Relaxed structures: amorphous Al43Ba32Si25 oxynitride with 16% N

A learned potential made each cell by melting and quenching, and DFT then relaxed it at 0 K.

A cell of the glass, with its volume free (Al19Ba14N9O49Si10), relaxed in r2SCAN+rVV10:
101
Lattice="11.5147 0 0 0 11.5147 0 0 0 11.5147" pbc="T T T"
O 2.004 10.595 0.129
O 5.868 7.379 0.214
O 5.287 2.426 0.487
O 2.352 2.392 0.685
O 9.488 9.777 0.749
O 8.588 5.259 0.769
Al 5.859 0.77 0.923
N 11.369 0.387 0.969
O 3.421 7.448 0.987
N 4.348 11.194 1.237
O 4.946 5.022 1.574
Al 4.962 6.765 1.633
Al 1.143 1.61 1.74
Ba 6.959 9.665 1.728
Ba 10.004 7.292 1.802
Si 10.369 10.793 1.843
Al 5.464 3.407 1.979
Ba 2.255 4.707 2.129
O 0.202 3.008 2.19
Al 8.139 4.751 2.334
O 7.123 3.38 2.367
O 6.104 0.647 2.686
Ba 2.265 9.264 2.688
O 11.255 9.699 2.679
O 0.916 6.876 2.804
O 9.195 11.34 2.795
Al 4.231 0.633 2.865
O 2.202 1.033 3.091
O 4.418 2.583 3.135
O 5.495 7.522 3.12
O 9.493 4.353 3.531
N 7.844 6.145 3.53
Al 11.053 3.465 3.703
Ba 8.046 1.736 4.149
Si 6.82 7.35 4.111
O 7.498 8.835 4.155
O 0.555 4.735 4.305
Si 0.417 6.376 4.297
O 3.806 11.137 4.316
O 3.272 4.694 4.563
Si 9.157 5.696 4.56
N 10.335 6.862 4.56
O 10.636 2.226 4.779
Al 4.296 3.316 4.758
Al 2.589 0.852 4.856
Ba 9.838 9.884 4.989
N 1.518 6.864 5.537
O 5.704 3.937 5.567
O 3.666 1.998 5.71
O 6.442 6.984 5.651
Ba 5.631 9.992 5.764
O 1.267 0.779 5.959
Al 2.749 5.531 5.967
O 8.807 5.14 6.07
O 7.288 0.297 6.298
Al 11.219 1.641 6.291
Al 5.802 5.502 6.35
O 4.206 6.207 6.775
O 11.136 8.525 6.926
N 10.223 0.304 6.965
O 8.201 2.715 6.963
Si 0.747 7.368 6.953
Al 8.609 0.926 7.322
Si 8.302 4.264 7.385
O 0.057 2.969 7.536
O 2.331 4.654 7.52
Ba 5.724 1.855 7.64
O 6.822 4.988 7.741
O 11.476 6.153 7.757
O 3.677 10.991 7.827
O 2.005 7.868 7.928
O 4.856 8.651 7.947
Ba 0.826 10.491 7.891
Al 0.587 4.546 8.069
Al 3.73 7.332 8.074
Ba 9.094 7.294 8.1
Ba 2.414 1.826 8.177
O 9.155 4.578 8.717
Si 4.611 10.062 8.783
O 6.06 10.807 8.829
O 8.135 1.063 9.037
Al 2.925 4.886 9.339
N 3.726 6.496 9.703
O 3.849 3.465 9.802
O 1.183 4.669 9.763
O 8.543 9.76 9.768
Al 7.467 11.16 9.812
O 0.793 0.843 9.937
Ba 10.263 2.456 10.079
N 4.075 9.542 10.339
N 11.349 9.878 10.344
O 3.775 0.736 10.356
Ba 1.062 7.436 10.463
Ba 6.73 5.121 10.624
O 9.899 7.683 10.591
Si 9.822 9.314 10.679
Al 4.303 7.776 10.924
Al 3.7 2.315 11.139
Si 0.564 11.214 11.068
Si 3.583 10.894 11.291
O 7.054 0.075 11.441

A cell of the glass, with its volume free (Al17Ba13N9O47Si11), relaxed in r2SCAN+rVV10:
97
Lattice="11.4354 0 0 0 11.4354 0 0 0 11.4354" pbc="T T T"
Ba 6.559 10.566 0.606
Ba 3.735 7.712 0.748
Ba 10.227 3.469 0.809
O 8.049 4.889 0.9
O 1.527 5.667 0.895
O 4.015 10.729 0.914
O 10.534 10.398 1.022
Si 0.302 6.754 1.115
O 1.104 8.158 1.34
O 3.164 1.709 1.441
Ba 5.968 3.673 1.526
Al 0.777 9.863 1.648
Si 3.418 0.236 2.076
O 10.855 6.29 2.368
Ba 8.234 7.142 2.415
O 2.129 10.79 2.523
Al 9.9 10.816 2.624
N 8.109 10.36 2.677
O 5.057 8.331 2.755
O 5.837 5.842 2.946
Ba 2.425 3.765 3.121
O 10.849 3.702 3.218
O 11.387 10.08 3.339
O 4.353 0.504 3.389
O 6.767 1.365 3.404
N 9.548 1.037 3.489
Si 8.036 0.295 3.697
Si 4.929 6.977 3.697
O 0.912 1.384 3.841
O 4.913 3.175 3.797
O 3.322 6.54 3.841
Al 10.719 5.337 3.949
Si 5.307 1.681 4.095
Al 10.827 2.186 4.145
Al 1.222 11.15 4.052
N 9.171 6.046 4.646
Ba 5.475 9.914 4.891
N 0.871 5.299 5.007
Ba 7.005 4.948 5.213
N 5.623 7.258 5.221
O 2.405 10.676 5.227
O 7.744 11.147 5.21
Al 2.238 6.496 5.307
O 2.372 3.069 5.612
O 5.327 1.356 5.679
O 11.059 2.96 5.79
O 1.398 7.954 5.842
Si 1.011 3.871 5.929
Al 2.284 9.352 6.343
Ba 10.178 7.742 6.357
O 10.484 11.193 6.549
O 3.5 6.194 6.629
Si 4.696 7.339 6.623
Al 8.777 11.367 6.594
O 3.921 8.787 6.735
Al 6.31 1.181 7.112
O 8.027 1.496 7.076
Ba 2.94 1.133 7.168
O 1.19 4.182 7.543
O 5.842 10.983 7.637
O 1.508 10.168 7.683
O 8.275 10.137 7.751
O 5.737 7.048 7.869
Al 0.044 11.106 7.97
Ba 9.876 2.86 8.162
O 0.559 1.319 8.367
O 5.595 2.16 8.418
O 11.293 6.14 8.594
Si 6.991 10.436 8.67
Ba 4.6 4.756 8.752
O 8.724 7.289 8.839
Si 0.97 4.974 8.913
Al 6.982 7.429 9.101
O 10.839 10.342 9.415
Ba 1.314 8.375 9.477
O 2.287 5.771 9.572
O 6.695 9.139 9.617
O 7.202 0.366 9.675
Al 9.934 6.386 9.714
Si 6.312 1.807 9.899
O 9.294 4.79 9.882
Al 1.04 1.931 9.962
N 0.776 3.781 10.123
N 2.737 1.198 10.235
O 7.266 3.121 10.155
O 6.572 6.04 10.154
O 3.477 9.298 10.212
Al 7.728 4.79 10.628
Al 2.988 10.842 10.815
Al 11.135 11.065 10.949
O 11.122 1.358 10.964
Al 2.139 4.645 11.039
N 5.352 1.537 11.225
O 10.789 6.897 11.209
Si 3.747 2.119 11.278
N 3.689 3.823 11.305
O 1.339 10.472 11.433

A cell of the glass, with its volume free (Al18Ba14N10O48Si11), relaxed in r2SCAN+rVV10:
101
Lattice="11.4923 0 0 0 11.4923 0 0 0 11.4923" pbc="T T T"
O 2.299 9.651 0.364
Al 6.884 6.274 0.458
Ba 5.098 9.878 0.484
Ba 8.644 9.923 0.537
O 1.297 7.163 0.599
O 8.196 1.208 1.032
O 7.079 7.916 0.974
O 11.027 9.688 1.031
Al 0.036 6.079 1.059
N 5.441 5.383 1.2
O 0.734 4.371 1.275
O 3.928 7.671 1.263
Si 6.593 1.165 1.391
N 8.173 5.065 1.367
Al 2.267 8.27 1.519
O 2.897 2.936 2.01
Ba 9.805 2.826 2.117
Si 4.334 6.311 2.129
N 6.065 2.579 2.208
Al 6.664 4.321 2.213
O 2.864 5.545 2.18
O 6.4 11.242 2.195
Si 1.941 4.236 2.437
Ba 2.106 0.055 2.461
O 10.897 6.355 2.701
O 0.026 1.215 2.944
Al 4.402 2.653 3.023
O 2.059 8.952 3.087
Ba 7.772 7.119 3.414
Ba 11.131 9.047 3.576
N 4.852 6.669 3.708
O 4 1.17 3.8
N 1.207 4.288 4.013
O 6.738 4.811 4
O 4.298 3.977 4.105
Al 11.369 5.598 4.204
Si 11.123 1.012 4.509
Si 5.196 5.238 4.541
Ba 7.067 0.322 4.609
O 9.512 1.35 4.623
O 7.064 9.246 4.862
N 0.242 11.079 5.112
Ba 3.645 8.604 5.211
O 9.848 5.449 5.279
O 0.403 6.917 5.328
O 0.288 2.268 5.406
Al 3.645 1.301 5.507
Si 1.435 3.451 5.551
O 9.295 8.238 5.692
O 2.889 11.22 5.723
O 5.268 1.33 6.179
O 5.079 5.408 6.194
Al 10.274 6.912 6.197
Si 7.843 8.861 6.201
N 2.8 2.76 6.254
Si 1.387 10.942 6.332
Ba 9.71 3.024 6.563
O 0.788 4.516 6.686
Al 1.096 6.255 6.876
O 1.424 9.356 6.869
O 2.685 6.862 7.099
O 7.187 7.662 7.125
O 8.044 10.104 7.223
O 4.924 9.382 7.319
O 7.375 2.494 7.382
Al 3.981 5.802 7.544
Si 5.917 1.815 7.565
O 1.274 0.352 7.679
Ba 7.114 5.155 7.884
N 11.127 7.062 7.875
Al 3.237 3.071 8.009
Al 0.245 8.903 8.039
O 10.654 10.316 8.071
Al 5.889 8.222 8.213
O 5.021 2.963 8.318
O 6.002 0.505 8.514
O 3.096 4.72 8.636
O 5.093 6.694 8.609
Al 5.02 10.554 8.638
O 10.471 1.684 8.678
Al 8.995 9.867 8.652
Si 10.827 0.176 9.152
Al 2.118 0.392 9.229
O 2.568 2.115 9.358
O 3.482 10.802 9.412
O 9.125 8.397 9.535
O 5.97 9.323 9.61
Al 10.512 7.356 9.761
O 0.43 8.619 9.827
O 9.293 11.174 9.819
Ba 7.932 1.774 10.005
Ba 0.386 3.531 9.982
Ba 2.972 7.728 9.97
N 0.603 11.491 10.263
O 7.647 5.623 10.406
O 9.471 3.589 10.878
Ba 4.384 3.239 11.13
N 10.365 6.086 11.081
Al 0.646 9.894 11.203
Si 8.974 5.076 11.323
O 5.742 1.066 11.478

A cell of the glass, with its volume free (Al19Ba13N9O48Si10), relaxed in r2SCAN+rVV10:
99
Lattice="11.3338 0 0 0 11.3338 0 0 0 11.3338" pbc="T T T"
N 5.324 6.148 0.054
O 0.145 9.785 0.157
O 4.356 3.636 0.331
N 3.477 9.923 0.319
Ba 1.426 7.524 0.509
Al 9.768 6.106 0.721
Ba 6.152 10.64 0.655
O 7.397 3.794 0.851
O 8.061 9.072 0.97
Si 4.512 5.093 1.131
O 0.387 0.789 1.295
Ba 3.011 1.341 1.261
O 2.961 5.491 1.528
O 9.769 2.304 1.609
N 1.22 3.402 1.562
Si 0.298 10.495 1.644
N 10.302 7.522 1.728
Al 3.207 9.554 2.108
Al 8.649 3.569 2.199
O 9.43 5.13 2.236
Al 9.291 8.912 2.2
Si 1.854 4.667 2.448
Al 0.17 2.206 2.539
O 5.349 5.001 2.51
O 10.186 10.427 2.489
N 1.469 9.742 2.58
O 3.896 8.1 2.743
O 4.281 10.831 2.727
O 0.817 5.849 2.866
O 6.112 1.286 3.001
Ba 6.197 7.452 2.978
Al 10.481 6.368 3.122
O 1.379 1.288 3.662
O 8.361 8.918 3.722
Si 5.061 0.372 3.829
O 8.244 3.174 3.868
O 2.493 4.235 3.893
Ba 8.26 0.29 4.088
O 11.047 3.213 4.139
O 3.925 1.456 4.431
Ba 5.617 3.546 4.516
Ba 2.392 7.19 4.551
N 10.163 6.982 4.808
Si 2.353 1.302 4.965
Ba 0.204 10.049 5.018
O 5.801 10.849 4.96
Al 9.518 3.189 5.141
Al 1.163 3.898 5.083
Al 8.673 8.033 5.222
O 7.189 7.19 5.601
O 1.941 2.551 5.948
O 2.267 11.324 5.896
O 9.361 1.671 6.031
N 0.809 5.316 6.13
Si 10.577 5.944 6.108
O 4.423 6.994 6.147
O 9.546 4.613 6.199
O 9.034 9.223 6.503
Al 6 6.523 6.619
O 1.813 8.655 6.849
Ba 4.311 9.777 6.766
O 6.303 4.728 6.907
O 10.206 6.859 7.489
O 5.8 1.306 7.888
Al 9.906 8.569 7.895
Ba 2.423 6.121 8.041
Ba 8.349 0.474 8.059
Ba 1.251 1.313 8.27
Si 1.264 9.137 8.315
N 11.137 10.005 8.27
Si 5.859 4.803 8.46
O 5.91 6.475 8.533
O 4.382 4.285 8.715
Ba 9.641 4.687 8.967
O 2.391 10.234 8.962
Si 5.059 1.067 9.263
O 1.112 7.888 9.32
O 3.95 8.257 9.443
O 4.804 10.782 9.442
O 3.621 1.806 9.631
O 9.28 8.772 9.586
O 6.816 4.238 9.678
O 2.05 4.254 10.046
Al 5.364 7.408 10.031
Si 3.588 9.76 10.038
Al 3.603 3.538 10.077
Al 10.508 10.014 10.074
O 8.759 2.449 10.198
O 6.535 8.643 10.224
O 0.04 2.502 10.343
O 9.651 0.128 10.434
O 6.057 1.486 10.532
Al 7.188 2.785 10.725
Al 8.107 8.158 10.781
N 8.368 6.359 10.94
O 11.033 5.288 11.141
Al 10.076 1.652 11.195
Al 0.75 3.883 11.172
Al 6.975 5.338 11.281

A cell of the glass, with its volume free (Al19Ba14N9O51Si11), relaxed in r2SCAN+rVV10:
104
Lattice="11.6069 0 0 0 11.6069 0 0 0 11.6069" pbc="T T T"
Si 1.337 1.982 0.048
O 6.144 4.228 0.009
O 9.263 3.448 0.298
Ba 6.945 8.657 0.612
O 6.943 1.99 0.831
O 10.149 6.106 0.848
Ba 4.646 11.57 0.775
O 0.434 8.71 0.976
O 4.356 2.593 1.197
Si 5.889 3.142 1.209
Si 1.346 7.431 1.218
O 4.618 6.212 1.502
O 1.589 2.256 1.665
O 7.462 6.54 1.972
O 2.746 7.891 1.998
O 2.211 11.018 2.244
Al 3.08 3.017 2.316
Al 6.038 5.646 2.308
O 0.681 6.403 2.321
Si 10.66 6.13 2.365
O 6.182 3.905 2.625
Ba 9.326 2.587 2.718
Al 3.095 9.545 2.748
Al 1.601 0.915 2.941
N 4.856 9.943 2.877
O 3.084 4.586 3.004
Al 3.535 6.34 2.999
O 9.984 7.414 3.147
Al 8.254 7.427 3.247
O 7.685 9.065 3.159
O 10.445 4.845 3.3
Ba 11.224 9.791 3.482
N 11.533 0.975 3.568
O 3.025 1.837 3.661
O 5.285 6.214 3.867
Al 6.243 9.669 4.01
O 2.165 9.352 4.238
O 2.602 6.79 4.502
Ba 0.995 4.223 4.619
O 7.774 6.644 4.741
O 7.652 2.173 4.91
Ba 5.108 3.06 5.015
Si 6.204 6.74 5.131
Si 11.07 1.218 5.197
Si 1.881 8.06 5.234
N 6.738 10.864 5.35
O 9.757 0.045 5.36
O 0.288 8.221 5.525
Ba 3.68 11.132 5.53
Al 8.003 0.504 5.573
N 5.754 8.288 5.598
N 10.408 2.724 5.656
Ba 10.107 6.155 6.105
N 0.779 0.717 6.24
Al 8.711 2.828 6.243
O 5.963 5.52 6.209
O 2.715 8.519 6.592
Al 6.635 9.632 6.697
O 3.432 1.648 6.842
O 1.061 5.863 6.833
Al 4.414 8.3 6.962
O 3.797 4.431 7.086
O 8.099 1.343 7.206
Si 1.82 1.665 7.161
O 1.348 3.238 7.275
O 8.499 4.202 7.29
Ba 10.937 10.341 7.331
Si 4.993 5.432 7.508
Al 2.112 4.763 7.616
O 8.129 9.368 7.715
N 5.127 9.74 7.742
O 4.42 6.863 7.949
O 10.29 7.826 8.134
O 7.877 6.766 8.202
Al 7.682 5.047 8.578
O 5.883 4.798 8.701
Si 8.781 8.012 8.7
O 1.691 1.258 8.756
Ba 1.15 7.65 8.754
Al 7.719 1.025 8.907
Ba 10.759 2.57 8.908
O 9.234 0.052 9.299
O 2.413 5.249 9.278
Si 5.178 10.335 9.311
Ba 4.277 2.498 9.387
Al 8.106 10.271 9.376
O 1.04 10.213 9.507
N 6.601 11.28 9.524
O 3.91 11.37 9.537
O 7.398 2.545 9.602
Al 2.177 11.498 9.72
O 11.277 4.875 10.199
O 8.383 4.961 10.173
N 8.674 8.786 10.208
O 5.045 9.216 10.528
Al 1.342 4.975 10.648
Ba 4.474 6.506 10.669
O 1.929 3.384 11.062
Al 7.706 3.397 11.08
Al 9.834 4.965 11.208
O 2.353 0.761 11.271
O 11.471 1.542 11.255
Ba 10.904 10.563 11.295
O 1.747 6.506 11.511

A cell of the glass, with its volume free (Al18Ba14N10O48Si11), relaxed in r2SCAN+rVV10:
101
Lattice="11.5449 0 0 0 11.5449 0 0 0 11.5449" pbc="T T T"
O 3.491 9.38 0.048
Ba 11.12 0.186 0.136
O 1.053 8.472 0.08
Al 8.859 3.482 0.233
O 10.363 2.604 0.379
O 7.092 11.083 0.486
O 10.169 7.027 0.607
Al 0.404 6.974 0.698
Al 9.164 8.55 0.66
O 7.566 2.38 0.766
Ba 1.375 3.336 0.765
O 4.95 1.542 1.084
O 7.793 7.514 1.15
O 2.445 0.961 1.283
Al 6.613 1.023 1.253
Ba 5.35 8.101 1.475
O 8.83 4.575 1.701
Al 8.921 6.281 1.691
O 5.062 5.508 1.798
N 10.16 9.379 1.982
Si 3.707 1.44 2.204
Ba 2.033 10.118 2.32
N 0.607 7.229 2.563
Ba 9.175 2.239 2.935
N 3.552 3.018 2.946
N 11.286 0.263 3.024
O 6.911 0.799 2.993
Si 10.739 8.083 3.026
Al 4.167 4.81 3.054
O 3.272 7.888 3.186
O 3.986 0.289 3.319
O 0.506 3.136 3.323
O 2.417 5.324 3.323
O 9.521 6.956 3.288
Si 10.334 10.469 3.342
O 6.524 9.585 3.432
Si 1.992 6.946 3.543
O 8.843 10.896 3.918
Si 7.189 10.982 3.886
Al 2.079 3.548 3.988
Al 0.329 1.543 4.156
N 10.951 9.171 4.368
O 4.626 4.953 4.789
Ba 10.654 5.193 4.86
Ba 5.096 1.953 4.99
N 1.854 1.789 5.245
O 10.482 2.01 5.167
N 1.529 7.211 5.177
Ba 4.57 9.355 5.183
O 2.029 10.225 5.209
O 6.74 11.257 5.413
Al 0.869 8.934 5.456
Ba 8.312 8.489 5.6
O 1.7 4.326 5.71
Al 2.487 0.177 6.034
O 6.099 6.716 6.234
Si 4.997 5.551 6.253
O 4.162 0.096 6.43
Al 1.964 6.008 6.448
Si 1.593 2.867 6.569
O 9.893 6.884 6.573
Si 10.145 2.414 6.706
O 9.342 3.808 6.672
O 3.626 6.151 7.118
O 5.353 4.222 7.186
O 0.448 8.963 7.211
O 9.243 1.239 7.377
N 0.155 2.62 7.491
O 1.622 0.115 7.589
O 2.849 2.823 7.56
Al 11.181 7.388 7.613
O 0.797 6.084 7.717
Ba 6.365 0.55 7.86
O 9.199 9.837 7.957
Ba 7.767 5.258 8.055
Al 0.827 10.263 8.326
Al 4.225 3.457 8.432
Al 9.46 11.49 8.492
Al 0.778 1.319 8.647
O 7.841 7.787 8.695
O 11.142 11.455 8.957
Al 3.769 6.355 9.052
O 10.457 7.742 9.172
Si 9.14 8.683 9.153
O 5.113 2.249 9.274
Al 6.299 8.319 9.306
O 5.391 6.894 9.423
O 3.726 4.702 9.545
Ba 11.103 4.711 9.608
N 6.192 10.048 9.642
O 2.71 7.55 9.666
O 1.807 9.994 9.698
O 8.296 0.298 9.754
O 1.33 1.706 10.201
O 8.468 4.364 10.34
Ba 3.679 0.32 10.47
Si 7.532 10.593 10.545
Si 2.323 8.761 10.657
N 8.85 9.442 10.654
Ba 5.734 4.139 11.336
O 0.902 5.555 11.453
